Relaxed structures from a DFT study of the reaction O-H* + SiMe3(OMe) + MeNH2 → O-SiMe3* + MeOH + MeNH2 (first ligand exchange) on α-cristobalite SiO2(101) with 4.9 single silanols per nm²

They can include metastable forms and reference structures, such as a clean host or a free molecule. Learned potentials proposed many of the starting structures, and made any amorphous part.

A slab (C3H24O64Si33), relaxed in r2SCAN+rVV10 with the first 40 atoms held:
124
Lattice="12.8567 0 0 -2.0524 12.6918 0 0 0 27.5" pbc="T T F"
H 7.08 2.814 6
H 3.353 5.987 6
H -0.375 9.16 6
H 8.755 12.333 6
H 1.73 0.184 6.474
H 10.859 3.357 6.474
H 7.132 6.53 6.474
H 3.405 9.703 6.474
O 5.86 1.102 7.332
O 2.133 4.275 7.332
O 11.262 7.448 7.332
O 7.535 10.621 7.332
Si 6.589 2.542 7.355
Si 2.862 5.715 7.355
Si -0.866 8.888 7.355
Si 8.264 12.061 7.355
Si 2.254 0.294 7.843
O 9.266 0.518 7.774
Si 11.383 3.467 7.843
O 5.539 3.691 7.774
Si 7.656 6.64 7.843
O 1.812 6.864 7.774
Si 3.929 9.813 7.843
O 10.942 10.037 7.774
O 0 2.816 7.898
O 9.129 5.989 7.898
O 5.402 9.162 7.898
O 1.675 12.335 7.898
Si 5.232 0.017 8.345
O 2.383 1.84 8.29
Si 1.505 3.19 8.345
O 11.512 5.013 8.29
Si 10.634 6.363 8.345
O 7.785 8.186 8.29
Si 6.907 9.536 8.345
O 4.058 11.358 8.29
O 7.806 2.577 8.414
O 4.078 5.75 8.414
O 0.351 8.923 8.414
O 9.48 12.096 8.414
Si 10.774 11.237 8.848
Si 9.108 1.719 8.853
O 10.408 2.677 8.864
Si 5.378 4.893 8.853
O 6.681 5.848 8.863
Si 1.65 8.065 8.853
O 2.952 9.02 8.864
O -0.775 12.188 8.866
O 5.255 0.63 9.84
O 1.525 3.821 9.83
O 10.667 7.009 9.821
O 6.93 10.182 9.821
O 10.525 10.654 10.332
O 8.935 1.15 10.354
O 5.193 4.333 10.358
O 1.459 7.489 10.351
O 9.222 5.327 11.219
O 5.474 8.519 11.231
Si 4.609 0.399 11.3
O 0.108 2.135 11.261
Si 0.871 3.563 11.278
Si 9.995 6.749 11.258
Si 6.264 9.934 11.264
O 1.735 11.697 11.29
O 3.617 1.634 11.631
O -0.155 4.763 11.624
O 8.964 7.941 11.597
O 5.251 11.139 11.612
Si 9.414 1.358 11.889
Si 5.682 4.549 11.888
Si 1.935 7.699 11.885
Si 11.049 10.824 11.851
O -0.342 10.17 11.988
O 10.884 0.741 12.139
O 7.152 3.931 12.123
O 3.41 7.091 12.125
O 9.535 2.925 12.265
O 5.798 6.114 12.272
O 2.041 9.259 12.278
O -1.66 12.382 12.252
O 5.767 0.4 12.429
Si 12.438 1.081 12.384
O 2.033 3.594 12.404
Si 8.7 4.3 12.365
O 11.154 6.766 12.389
Si 4.951 7.485 12.37
O 7.43 9.937 12.386
Si 1.168 10.619 12.36
Si 8.739 9.062 12.746
O 8.352 0.595 12.832
Si 3.374 2.765 12.762
O 4.635 3.772 12.845
Si -0.382 5.906 12.751
O 0.891 6.9 12.832
O 10.022 10.045 12.832
Si 5.058 12.252 12.781
O 8.918 5.002 13.822
O 5.144 8.189 13.831
O 1.265 11.276 13.821
O -0.178 1.73 13.86
H 0.734 1.707 14.178
O 3.036 2.081 14.202
H 9.812 4.935 14.184
O -0.733 5.221 14.186
H 6.045 8.183 14.182
O 8.395 8.337 14.163
H 4.855 10.577 14.236
O 4.901 11.539 14.225
H 8.724 7.44 14.29
H -0.282 4.402 14.414
H 3.631 1.393 14.519
H 1.295 8.398 15.127
H -1.263 10.067 15.191
H 2.879 9.134 15.359
Si 1.078 10.846 15.418
H -1.21 11.788 15.566
C 1.836 9.168 15.682
C -0.746 10.823 15.786
H 2.965 12.32 16.009
H 3.469 0.413 16.41
C 1.959 12.156 16.405
H 1.806 8.894 16.74
H -0.933 10.599 16.839
H 2.063 11.852 17.449

A slab (C3H24O64Si33), relaxed in r2SCAN+rVV10 with the first 40 atoms held:
124
Lattice="12.8567 0 0 -2.0524 12.6918 0 0 0 27.5" pbc="T T F"
H 7.08 2.814 6
H 3.353 5.987 6
H -0.375 9.16 6
H 8.755 12.333 6
H 1.73 0.184 6.474
H 10.859 3.357 6.474
H 7.132 6.53 6.474
H 3.405 9.703 6.474
O 5.86 1.102 7.332
O 2.133 4.275 7.332
O 11.262 7.448 7.332
O 7.535 10.621 7.332
Si 6.589 2.542 7.355
Si 2.862 5.715 7.355
Si -0.866 8.888 7.355
Si 8.264 12.061 7.355
Si 2.254 0.294 7.843
O 9.266 0.518 7.774
Si 11.383 3.467 7.843
O 5.539 3.691 7.774
Si 7.656 6.64 7.843
O 1.812 6.864 7.774
Si 3.929 9.813 7.843
O 10.942 10.037 7.774
O 0 2.816 7.898
O 9.129 5.989 7.898
O 5.402 9.162 7.898
O 1.675 12.335 7.898
Si 5.232 0.017 8.345
O 2.383 1.84 8.29
Si 1.505 3.19 8.345
O 11.512 5.013 8.29
Si 10.634 6.363 8.345
O 7.785 8.186 8.29
Si 6.907 9.536 8.345
O 4.058 11.358 8.29
O 7.806 2.577 8.414
O 4.078 5.75 8.414
O 0.351 8.923 8.414
O 9.48 12.096 8.414
Si 9.106 1.718 8.848
Si 1.649 8.066 8.848
Si 10.777 11.237 8.846
O 10.406 2.676 8.865
Si 5.377 4.894 8.851
O 6.682 5.846 8.866
O 2.953 9.021 8.865
O -0.773 12.189 8.865
O 5.256 0.627 9.844
O 1.523 3.835 9.823
O 10.641 7.002 9.828
O 6.968 10.181 9.817
O 8.922 1.127 10.34
O 1.45 7.488 10.342
O 10.559 10.642 10.329
O 5.184 4.332 10.355
Si 4.668 0.398 11.328
O 0.174 2.15 11.296
Si 0.914 3.587 11.296
O 9.295 5.343 11.336
Si 10.06 6.772 11.314
O 5.57 8.498 11.254
Si 6.345 9.92 11.273
O 1.829 11.678 11.362
O 5.304 11.109 11.605
O 3.666 1.606 11.696
O -0.114 4.77 11.671
O 9.03 7.956 11.694
Si 9.476 1.311 11.849
Si 2.011 7.658 11.849
Si -1.728 10.833 11.829
Si 5.728 4.512 11.868
O -0.268 10.149 11.949
O 10.947 0.68 12.02
O 7.196 3.854 12.025
O 3.493 7.035 11.975
O 9.581 2.873 12.245
O -1.559 12.394 12.2
O 5.869 6.067 12.291
Si 5.013 7.434 12.343
O 2.13 9.216 12.275
O 5.863 0.405 12.421
Si 12.48 1.057 12.362
O 2.119 3.625 12.373
Si 8.729 4.238 12.36
O 11.272 6.806 12.375
O 7.511 9.956 12.385
Si 1.238 10.561 12.362
O 8.453 0.539 12.836
Si 3.419 2.774 12.793
Si -0.291 5.93 12.798
O 1.019 6.874 12.846
Si 8.834 9.12 12.812
Si 5.135 12.225 12.761
O 4.719 3.738 12.865
O 10.119 10.097 12.85
O 8.922 4.88 13.848
O 5.208 8.043 13.842
O 12.562 1.633 13.873
O 1.317 11.196 13.863
H 4.945 8.959 13.992
H 0.574 1.865 14.222
O 4.971 11.451 14.164
O 3.048 2.161 14.25
O -0.483 5.32 14.283
O 8.653 8.533 14.307
H 11.495 4.989 14.487
H 7.839 8.046 14.47
H 8.517 4.426 14.589
H 0.936 10.671 14.57
H 3.662 1.545 14.661
H 5.804 1.327 15.345
H 4.624 0.001 15.495
H 8.839 0.647 15.818
Si 4.83 11.831 15.773
C 5.54 0.43 15.914
H 3.405 9.861 16.213
H 7.243 11.692 16.239
C 6.472 12.454 16.377
H 5.102 9.491 16.527
C 4.332 10.26 16.63
H 5.346 0.728 16.946
H 8.494 0.022 17.437
H 4.172 10.422 17.698

A slab (C5H33NO65Si33), relaxed in r2SCAN+rVV10 with the first 40 atoms held:
137
Lattice="12.8567 0 0 -2.0524 12.6918 0 0 0 27.5" pbc="T T F"
H 7.08 2.814 6
H 3.353 5.987 6
H -0.375 9.16 6
H 8.755 12.333 6
H 1.73 0.184 6.474
H 10.859 3.357 6.474
H 7.132 6.53 6.474
H 3.405 9.703 6.474
O 5.86 1.102 7.332
O 2.133 4.275 7.332
O 11.262 7.448 7.332
O 7.535 10.621 7.332
Si 6.589 2.542 7.355
Si 2.862 5.715 7.355
Si -0.866 8.888 7.355
Si 8.264 12.061 7.355
Si 2.254 0.295 7.843
O 9.267 0.518 7.773
Si 11.383 3.467 7.843
O 5.539 3.691 7.773
Si 7.656 6.64 7.843
O 1.812 6.864 7.773
Si 3.929 9.813 7.843
O 10.941 10.037 7.773
O 0 2.816 7.898
O 9.129 5.989 7.898
O 5.402 9.162 7.898
O 1.675 12.335 7.898
Si 5.232 0.017 8.345
O 2.383 1.84 8.29
Si 1.505 3.19 8.345
O 11.512 5.013 8.29
Si 10.634 6.363 8.345
O 7.785 8.186 8.29
Si 6.907 9.536 8.345
O 4.058 11.358 8.29
O 7.806 2.577 8.414
O 4.078 5.75 8.414
O 0.351 8.923 8.414
O 9.481 12.096 8.414
Si 9.109 1.721 8.853
O 10.407 2.68 8.862
Si 5.377 4.892 8.856
O 6.68 5.848 8.863
Si 1.65 8.064 8.85
O 2.953 9.02 8.865
Si 10.777 11.237 8.851
O -0.774 12.189 8.865
O 5.226 0.638 9.839
O 1.526 3.847 9.81
O 10.664 7.005 9.823
O 6.93 10.178 9.822
O 1.452 7.48 10.345
O 10.549 10.662 10.344
O 8.954 1.156 10.36
O 5.192 4.333 10.361
O 0.114 2.15 11.233
Si 0.864 3.588 11.25
O 9.169 5.356 11.219
O 5.446 8.536 11.237
Si 4.578 0.436 11.308
Si 9.977 6.759 11.254
Si 6.25 9.944 11.259
O 1.711 11.725 11.31
O -0.19 4.775 11.567
O 8.968 7.974 11.581
O 5.246 11.161 11.588
O 3.599 1.669 11.658
Si 9.421 1.388 11.896
Si 5.649 4.553 11.901
Si 1.911 7.694 11.881
Si 11.047 10.851 11.873
O 3.386 7.092 12.142
O -0.349 10.201 12.068
O 10.893 0.799 12.186
O 7.121 3.941 12.164
O 9.513 2.958 12.265
O 5.778 6.126 12.264
O 2.019 9.255 12.267
O -1.675 12.409 12.268
O 5.77 0.428 12.41
Si 12.459 1.128 12.393
O 2.021 3.662 12.364
Si 8.668 4.326 12.372
O 11.124 6.749 12.397
Si 4.928 7.492 12.37
O 7.41 9.951 12.386
Si 1.182 10.638 12.388
Si -0.404 5.884 12.727
Si 8.725 9.082 12.737
O 8.355 0.613 12.829
Si 3.32 2.793 12.809
O 0.857 6.896 12.824
O 9.999 10.075 12.842
Si 5.057 12.277 12.75
O 4.604 3.794 12.865
O -0.105 1.815 13.841
O 8.906 5.032 13.828
O 5.124 8.194 13.835
O 1.397 11.297 13.841
H 0.827 1.811 14.126
O -0.715 5.138 14.144
O 8.366 8.33 14.14
O 2.927 2.157 14.223
H -0.373 4.24 14.245
H 9.815 4.99 14.157
H 8.679 7.421 14.234
H 6.037 8.219 14.157
H 4.795 10.599 14.191
O 4.9 11.557 14.199
H -1.29 8.477 14.482
H 6.19 2.061 14.578
H 1.3 10.712 14.632
H 3.629 1.596 14.764
H 4.925 0.015 14.908
H -1.149 11.522 15.105
H 1.532 7.752 15.28
H 2.917 8.856 15.343
N 4.756 0.835 15.486
C 5.967 1.663 15.569
C 11.511 8.288 15.557
H -0.956 7.286 15.749
H 10.453 8.297 15.832
C 1.997 8.562 15.848
H 6.84 1.112 15.926
O 1.138 9.702 15.919
H 5.78 2.51 16.229
C -1.132 11.296 16.174
H 4.498 0.489 16.403
Si -0.435 9.606 16.496
H 10.699 11.37 16.543
H -0.543 12.074 16.666
H 2.244 8.206 16.852
C -0.38 9.202 18.314
H 0.069 8.223 18.496
H -1.389 9.178 18.732
H 0.194 9.945 18.872

A slab (C5H33NO65Si33), relaxed in r2SCAN+rVV10 with the first 40 atoms held:
137
Lattice="12.8567 0 0 -2.0524 12.6918 0 0 0 27.5" pbc="T T F"
H 7.08 2.814 6
H 3.353 5.987 6
H -0.375 9.16 6
H 8.755 12.333 6
H 1.73 0.184 6.474
H 10.859 3.357 6.474
H 7.132 6.53 6.474
H 3.405 9.703 6.474
O 5.86 1.102 7.332
O 2.133 4.275 7.332
O 11.262 7.448 7.332
O 7.535 10.621 7.332
Si 6.589 2.542 7.355
Si 2.862 5.715 7.355
Si -0.866 8.888 7.355
Si 8.264 12.061 7.355
Si 2.254 0.295 7.843
O 9.267 0.518 7.773
Si 11.383 3.467 7.843
O 5.539 3.691 7.773
Si 7.656 6.64 7.843
O 1.812 6.864 7.773
Si 3.929 9.813 7.843
O 10.941 10.037 7.773
O 0 2.816 7.898
O 9.129 5.989 7.898
O 5.402 9.162 7.898
O 1.675 12.335 7.898
Si 5.232 0.017 8.345
O 2.383 1.84 8.29
Si 1.505 3.19 8.345
O 11.512 5.013 8.29
Si 10.634 6.363 8.345
O 7.785 8.186 8.29
Si 6.907 9.536 8.345
O 4.058 11.358 8.29
O 7.806 2.577 8.414
O 4.078 5.75 8.414
O 0.351 8.923 8.414
O 9.481 12.096 8.414
Si 9.109 1.722 8.845
Si 10.776 11.237 8.849
O 10.407 2.681 8.862
Si 5.377 4.891 8.856
O 6.68 5.846 8.864
Si 1.649 8.067 8.855
O 2.956 9.015 8.865
O -0.776 12.19 8.865
O 5.279 0.635 9.832
O 1.537 3.832 9.825
O 10.662 7.011 9.821
O 6.902 10.155 9.837
O 8.955 1.147 10.344
O 10.533 10.66 10.337
O 5.185 4.314 10.355
O 1.437 7.513 10.359
O 0.098 2.149 11.227
O 9.16 5.37 11.209
O 1.756 11.655 11.231
Si 4.608 0.368 11.273
Si 0.881 3.567 11.268
Si 9.978 6.768 11.254
O 5.481 8.523 11.332
Si 6.258 9.946 11.3
O 3.587 1.588 11.571
O -0.145 4.764 11.616
O 8.977 7.982 11.601
O 5.258 11.165 11.64
Si 9.424 1.397 11.869
Si 5.647 4.51 11.897
Si 1.908 7.709 11.897
Si 11.066 10.847 11.854
O -0.327 10.206 11.999
O 7.13 3.916 12.14
O 3.374 7.072 12.113
O 10.886 0.781 12.173
O 9.541 2.97 12.224
O -1.657 12.411 12.238
O 5.745 6.074 12.284
O 2.027 9.256 12.335
O 5.75 0.394 12.418
Si 12.451 1.11 12.369
O 2.039 3.564 12.399
Si 8.672 4.325 12.351
O 11.132 6.744 12.388
Si 4.91 7.452 12.41
O 7.446 9.976 12.401
Si 1.187 10.65 12.383
Si 3.356 2.681 12.74
Si -0.398 5.894 12.749
O 8.353 0.658 12.814
O 4.616 3.694 12.843
O 0.861 6.903 12.842
Si 8.755 9.1 12.753
O 10.032 10.088 12.846
Si 5.063 12.296 12.793
O -0.135 1.776 13.835
O 8.901 5.013 13.815
O 1.317 11.371 13.812
O 5.026 8.065 13.914
H 0.789 1.751 14.129
O 3.019 1.904 14.134
H 9.812 4.978 14.141
H 3.291 0.974 14.181
O -0.75 5.178 14.173
H 5.911 8.308 14.212
O 8.43 8.376 14.177
O 4.96 11.619 14.249
H -0.396 4.293 14.321
H 8.698 7.456 14.271
H 1.911 10.846 14.51
H 7.094 2.233 14.64
H 8.458 12.381 14.725
H 10.188 2.525 14.78
H 3.593 9.723 14.801
H 5.603 11.973 14.913
H 1.697 8.227 15.047
N 2.805 9.969 15.395
H 7.855 10.926 15.549
C 8.017 12 15.649
C 7.035 2.115 15.725
H 6.214 1.426 15.939
C 10.095 2.521 15.867
C 2.14 8.759 15.889
O 6.755 12.619 15.897
H 6.77 3.087 16.147
H 9.966 3.555 16.198
H 3.199 10.508 16.156
H 11.039 2.157 16.276
Si 8.64 1.506 16.435
H 2.819 8.076 16.407
H 8.711 12.173 16.476
H 1.334 9.039 16.568
C 8.584 1.468 18.298
H 7.74 0.872 18.653
H 9.497 1.037 18.715
H 8.477 2.475 18.709

A slab (C5H33NO65Si33), relaxed in r2SCAN+rVV10 with the first 40 atoms held:
137
Lattice="12.8567 0 0 -2.0524 12.6918 0 0 0 27.5" pbc="T T F"
H 7.08 2.814 6
H 3.353 5.987 6
H -0.375 9.16 6
H 8.755 12.333 6
H 1.73 0.184 6.474
H 10.859 3.357 6.474
H 7.132 6.53 6.474
H 3.405 9.703 6.474
O 5.86 1.102 7.332
O 2.133 4.275 7.332
O 11.262 7.448 7.332
O 7.535 10.621 7.332
Si 6.589 2.542 7.355
Si 2.862 5.715 7.355
Si -0.866 8.888 7.355
Si 8.264 12.061 7.355
Si 2.254 0.295 7.843
O 9.267 0.518 7.773
Si 11.383 3.467 7.843
O 5.539 3.691 7.773
Si 7.656 6.64 7.843
O 1.812 6.864 7.773
Si 3.929 9.813 7.843
O 10.941 10.037 7.773
O 0 2.816 7.898
O 9.129 5.989 7.898
O 5.402 9.162 7.898
O 1.675 12.335 7.898
Si 5.232 0.017 8.345
O 2.383 1.84 8.29
Si 1.505 3.19 8.345
O 11.512 5.013 8.29
Si 10.634 6.363 8.345
O 7.785 8.186 8.29
Si 6.907 9.536 8.345
O 4.058 11.358 8.29
O 7.806 2.577 8.414
O 4.078 5.75 8.414
O 0.351 8.923 8.414
O 9.481 12.096 8.414
Si 9.109 1.721 8.853
O 10.407 2.68 8.862
Si 5.377 4.892 8.856
O 6.68 5.848 8.862
Si 1.65 8.064 8.851
O 2.952 9.02 8.865
Si 10.776 11.237 8.85
O -0.774 12.188 8.866
O 5.225 0.632 9.843
O 1.533 3.847 9.809
O 10.666 7.007 9.823
O 6.93 10.18 9.821
O 1.453 7.482 10.346
O 10.539 10.662 10.341
O 8.957 1.155 10.36
O 5.193 4.334 10.361
O 0.128 2.141 11.23
Si 0.871 3.583 11.248
O 9.18 5.35 11.214
O 5.447 8.537 11.236
Si 4.585 0.437 11.317
Si 9.983 6.754 11.255
Si 6.251 9.944 11.258
O 1.721 11.724 11.334
O -0.188 4.768 11.558
O 8.97 7.965 11.589
O 5.249 11.162 11.591
O 3.607 1.67 11.665
Si 9.427 1.386 11.895
Si 5.655 4.556 11.9
Si 1.912 7.69 11.884
Si 11.045 10.844 11.867
O -0.351 10.19 12.043
O 3.389 7.091 12.139
O 10.901 0.799 12.181
O 7.128 3.944 12.154
O 9.518 2.956 12.266
O 5.784 6.129 12.262
O 2.017 9.25 12.275
O -1.671 12.4 12.269
O 5.778 0.431 12.418
Si 12.467 1.123 12.389
O 2.025 3.663 12.364
Si 8.674 4.324 12.369
O 11.132 6.741 12.397
Si 4.93 7.493 12.369
O 7.413 9.95 12.383
Si 1.172 10.628 12.392
Si -0.397 5.871 12.723
Si 8.725 9.078 12.739
O 8.365 0.61 12.831
Si 3.328 2.8 12.812
O 0.862 6.885 12.825
O 10.003 10.066 12.842
Si 5.064 12.277 12.754
O 4.61 3.801 12.865
O -0.096 1.813 13.837
O 8.909 5.033 13.824
O 5.126 8.194 13.835
O 1.345 11.27 13.86
H 0.837 1.814 14.12
O -0.703 5.112 14.135
O 8.364 8.337 14.146
O 2.938 2.17 14.23
H -0.376 4.207 14.218
H 9.818 4.989 14.154
H 8.683 7.432 14.25
H 6.037 8.211 14.16
H 4.826 10.6 14.203
O 4.905 11.56 14.203
H 11.277 8.131 14.637
H 1.146 10.676 14.626
H 3.652 1.61 14.757
H 2.775 12.655 14.833
H -1.341 11.32 15.032
H 2.692 8.866 15.251
H 1.436 7.632 15.447
N 4.687 0.733 15.482
H 5.59 1.177 15.602
C 11.347 7.99 15.719
O 0.869 9.605 15.827
H -0.991 7.048 15.905
C 1.841 8.559 15.86
H 10.33 7.897 16.108
C -1.519 11.04 16.073
H 10.257 10.932 16.196
Si -0.661 9.448 16.495
H 1.174 12.434 16.591
H -1.194 11.871 16.704
C 4.196 0.208 16.759
H 2.184 8.384 16.884
H 2.81 12.155 17.204
H 4.062 1.028 17.465
C -0.484 9.211 18.335
H 0.027 8.276 18.577
H -1.466 9.176 18.814
H 0.077 10.031 18.788

A slab (C5H33NO65Si33), relaxed in r2SCAN+rVV10 with the first 40 atoms held:
137
Lattice="12.8567 0 0 -2.0524 12.6918 0 0 0 27.5" pbc="T T F"
H 7.08 2.814 6
H 3.353 5.987 6
H -0.375 9.16 6
H 8.755 12.333 6
H 1.73 0.184 6.474
H 10.859 3.357 6.474
H 7.132 6.53 6.474
H 3.405 9.703 6.474
O 5.86 1.102 7.332
O 2.133 4.275 7.332
O 11.262 7.448 7.332
O 7.535 10.621 7.332
Si 6.589 2.542 7.355
Si 2.862 5.715 7.355
Si -0.866 8.888 7.355
Si 8.264 12.061 7.355
Si 2.254 0.294 7.843
O 9.266 0.518 7.774
Si 11.383 3.467 7.843
O 5.539 3.691 7.774
Si 7.656 6.64 7.843
O 1.812 6.864 7.774
Si 3.929 9.813 7.843
O 10.942 10.037 7.774
O 0 2.816 7.898
O 9.129 5.989 7.898
O 5.402 9.162 7.898
O 1.675 12.335 7.898
Si 5.232 0.017 8.345
O 2.383 1.84 8.29
Si 1.505 3.19 8.345
O 11.512 5.013 8.29
Si 10.634 6.363 8.345
O 7.785 8.186 8.29
Si 6.907 9.536 8.345
O 4.058 11.358 8.29
O 7.806 2.577 8.414
O 4.078 5.75 8.414
O 0.351 8.923 8.414
O 9.48 12.096 8.414
Si 9.109 1.72 8.853
O 10.407 2.68 8.863
Si 5.377 4.892 8.856
O 6.68 5.848 8.863
Si 1.65 8.065 8.851
O 2.953 9.02 8.865
Si 10.777 11.238 8.851
O -0.774 12.189 8.865
O 5.227 0.64 9.839
O 1.527 3.849 9.809
O 10.662 7.005 9.824
O 6.93 10.18 9.821
O 1.454 7.481 10.345
O 10.548 10.663 10.344
O 8.956 1.151 10.358
O 5.195 4.333 10.362
O 0.113 2.154 11.232
Si 0.864 3.591 11.249
O 9.166 5.362 11.227
O 5.449 8.539 11.238
Si 4.58 0.44 11.308
Si 9.977 6.763 11.257
Si 6.25 9.947 11.258
O 1.713 11.73 11.313
O -0.189 4.78 11.565
O 8.971 7.981 11.587
O 5.246 11.164 11.588
O 3.602 1.674 11.656
Si 9.423 1.387 11.893
Si 5.651 4.555 11.902
Si 1.913 7.697 11.882
Si 11.049 10.854 11.87
O 3.388 7.096 12.144
O -0.347 10.203 12.062
O 10.895 0.799 12.186
O 7.122 3.942 12.169
O 9.514 2.958 12.256
O 5.78 6.128 12.262
O 2.022 9.258 12.264
O -1.67 12.413 12.262
O 5.771 0.433 12.41
Si 12.46 1.13 12.391
O 2.02 3.665 12.363
Si 8.67 4.325 12.376
O 11.126 6.753 12.399
Si 4.931 7.494 12.37
O 7.411 9.959 12.384
Si 1.182 10.64 12.387
Si -0.401 5.887 12.726
Si 8.726 9.092 12.739
O 8.357 0.615 12.829
Si 3.32 2.797 12.808
O 0.859 6.9 12.824
O 10.003 10.081 12.844
Si 5.058 12.28 12.75
O 4.603 3.799 12.865
O -0.101 1.815 13.84
O 8.912 5.017 13.837
O 5.13 8.195 13.836
O 1.392 11.292 13.844
H 0.831 1.811 14.123
O -0.711 5.139 14.143
O 8.36 8.351 14.146
O 2.927 2.159 14.221
H -0.368 4.242 14.242
H 9.824 4.978 14.159
H 6.043 8.218 14.156
H 4.802 10.603 14.195
O 4.899 11.562 14.199
H 8.713 7.462 14.273
H 6.19 2.064 14.573
H 11.417 8.406 14.573
H 1.282 10.693 14.623
H 3.63 1.6 14.763
H 4.929 0.017 14.909
H -1.223 11.432 15.105
H 2.853 8.78 15.23
H 1.494 7.648 15.344
N 4.757 0.838 15.483
C 5.964 1.672 15.565
C 11.452 8.215 15.649
H -0.98 7.221 15.806
C 1.976 8.507 15.818
H 6.838 1.127 15.93
O 1.098 9.632 15.864
H 10.421 8.202 16.013
H 5.771 2.523 16.219
C -1.155 11.236 16.178
H 4.499 0.495 16.402
Si -0.447 9.553 16.512
H 10.695 11.325 16.592
H -0.542 12.026 16.618
H 2.299 8.233 16.826
C -0.307 9.194 18.335
H 0.142 8.216 18.518
H -1.294 9.191 18.804
H 0.301 9.945 18.843

A slab (H16O64Si32), relaxed in r2SCAN+rVV10 with the first 40 atoms held:
112
Lattice="12.8567 0 0 -2.0524 12.6918 0 0 0 27.5" pbc="T T F"
H 7.08 2.814 6
H 3.353 5.987 6
H -0.375 9.16 6
H 8.755 12.333 6
H 1.73 0.184 6.474
H 10.859 3.357 6.474
H 7.132 6.53 6.474
H 3.405 9.703 6.474
O 5.86 1.102 7.332
O 2.133 4.275 7.332
O 11.262 7.448 7.332
O 7.535 10.621 7.332
Si 6.589 2.542 7.355
Si 2.862 5.715 7.355
Si -0.866 8.888 7.355
Si 8.264 12.061 7.355
Si 2.254 0.294 7.843
O 9.266 0.518 7.774
Si 11.383 3.467 7.843
O 5.539 3.691 7.774
Si 7.656 6.64 7.843
O 1.812 6.864 7.774
Si 3.929 9.813 7.843
O 10.942 10.037 7.774
O 0 2.816 7.898
O 9.129 5.989 7.898
O 5.402 9.162 7.898
O 1.675 12.335 7.898
Si 5.232 0.017 8.345
O 2.383 1.84 8.29
Si 1.505 3.19 8.345
O 11.512 5.013 8.29
Si 10.634 6.363 8.345
O 7.785 8.186 8.29
Si 6.907 9.536 8.345
O 4.058 11.358 8.29
O 7.806 2.577 8.414
O 4.078 5.75 8.414
O 0.351 8.923 8.414
O 9.48 12.096 8.414
Si 10.78 11.239 8.849
Si 9.107 1.72 8.851
O 10.408 2.675 8.864
Si 5.376 4.892 8.857
O 6.68 5.846 8.864
Si 1.646 8.065 8.851
O 2.954 9.015 8.865
O -0.774 12.194 8.863
O 5.27 0.637 9.835
O 1.541 3.84 9.818
O 10.638 7.004 9.825
O 6.937 10.151 9.836
O 8.929 1.141 10.35
O 1.406 7.507 10.347
O 10.587 10.668 10.346
O 5.177 4.328 10.358
O 0.099 2.155 11.209
O 1.787 11.624 11.233
Si 4.61 0.357 11.276
Si 0.877 3.574 11.257
O 9.207 5.352 11.271
Si 9.995 6.767 11.284
O 5.483 8.498 11.287
Si 6.292 9.901 11.289
O 3.585 1.553 11.626
O -0.149 4.767 11.606
O 8.987 7.975 11.645
O 5.275 11.12 11.612
Si 9.429 1.366 11.874
Si 5.661 4.503 11.896
Si 1.929 7.657 11.87
Si 11.089 10.877 11.87
O 3.4 7.017 11.998
O 10.897 0.747 12.121
O 7.139 3.891 12.097
O -0.304 10.232 12.082
O 9.533 2.928 12.248
O -1.621 12.442 12.243
O 5.762 6.058 12.323
O 2.073 9.213 12.31
O 5.762 0.349 12.418
Si 12.447 1.122 12.356
O 2.043 3.574 12.377
Si 8.674 4.293 12.382
O 11.18 6.773 12.383
Si 4.916 7.429 12.373
O 7.441 9.92 12.422
Si 1.236 10.595 12.364
Si 5.08 12.252 12.749
O 8.381 0.58 12.832
Si 3.35 2.698 12.75
O 4.629 3.681 12.836
Si -0.379 5.888 12.755
O 0.907 6.869 12.842
Si 8.795 9.104 12.799
O 10.037 10.136 12.837
O -0.19 1.818 13.815
O 1.407 11.307 13.825
O 8.816 4.93 13.867
O 5.079 8.03 13.872
H 4.876 8.957 14.025
H 0.716 1.788 14.156
O 2.979 1.986 14.169
H 9.71 5.076 14.2
O -0.728 5.165 14.168
O 4.862 11.509 14.192
H 3.312 1.092 14.309
H -0.425 4.259 14.291
O 8.691 8.462 14.277
H 2.248 11.169 14.272
H 8.101 7.714 14.403
H 5.561 11.606 14.843
